Relaxed crystal structures

Au8In2Al (Immm), relaxed in r2SCAN:
{"group": "Immm", "cell": {"a": 4.501, "b": 6.744, "c": 13.467}, "sites": [["Au", "4g", 0, 0.2352, 0], ["Au", "4i", 0, 0, 0.1859], ["Au", "8l", 0, 0.2346, 0.3658], ["In", "4j", 0.5, 0, 0.3238], ["Al", "2b", 0, 0.5, 0.5]]}

CuAuSn (I4/mmm), relaxed in r2SCAN:
{"group": "I4/mmm", "cell": {"a": 4.109, "c": 12.839}, "sites": [["Cu", "4c", 0, 0.5, 0], ["Au", "4e", 0, 0, 0.1312], ["Sn", "4e", 0, 0, 0.3451]]}

TmAuSn (F-43m), relaxed in r2SCAN:
{"group": "F-43m", "cell": {"a": 6.619}, "sites": [["Tm", "4a", 0, 0, 0], ["Au", "4c", 0.25, 0.25, 0.25], ["Sn", "4b", 0.5, 0.5, 0.5]]}

KAu4Sn6 (Fddd), relaxed in r2SCAN:
{"group": "Fddd", "origin": 2, "cell": {"a": 8.818, "b": 10.097, "c": 24.395}, "sites": [["K", "8a", 0.125, 0.125, 0.125], ["Au", "16g", 0.125, 0.125, 0.3182], ["Au", "16g", 0.125, 0.125, 0.4383], ["Sn", "16f", 0.125, 0.4784, 0.125], ["Sn", "32h", 0.1224, 0.3732, 0.2589]]}

PrAuGe (P63mc), relaxed in r2SCAN:
{"group": "P6_3mc", "cell": {"a": 4.449, "c": 8.122}, "sites": [["Pr", "2a", 0, 0, 0], ["Au", "2b", "1/3", "2/3", 0.2361], ["Ge", "2b", "1/3", "2/3", 0.7729]]}

PrAgGe (P63mc), relaxed in r2SCAN:
{"group": "P6_3mc", "cell": {"a": 4.538, "c": 7.809}, "sites": [["Pr", "2a", 0, 0, 0], ["Ag", "2b", "1/3", "2/3", 0.2321], ["Ge", "2b", "1/3", "2/3", 0.7848]]}

PrAuIn (P-62m), relaxed in r2SCAN:
{"group": "P-62m", "cell": {"a": 7.801, "c": 4.226}, "sites": [["Pr", "3f", 0.411, 0, 0], ["Au", "1a", 0, 0, 0], ["Au", "2d", "1/3", "2/3", 0.5], ["In", "3g", 0.7503, 0, 0.5]]}
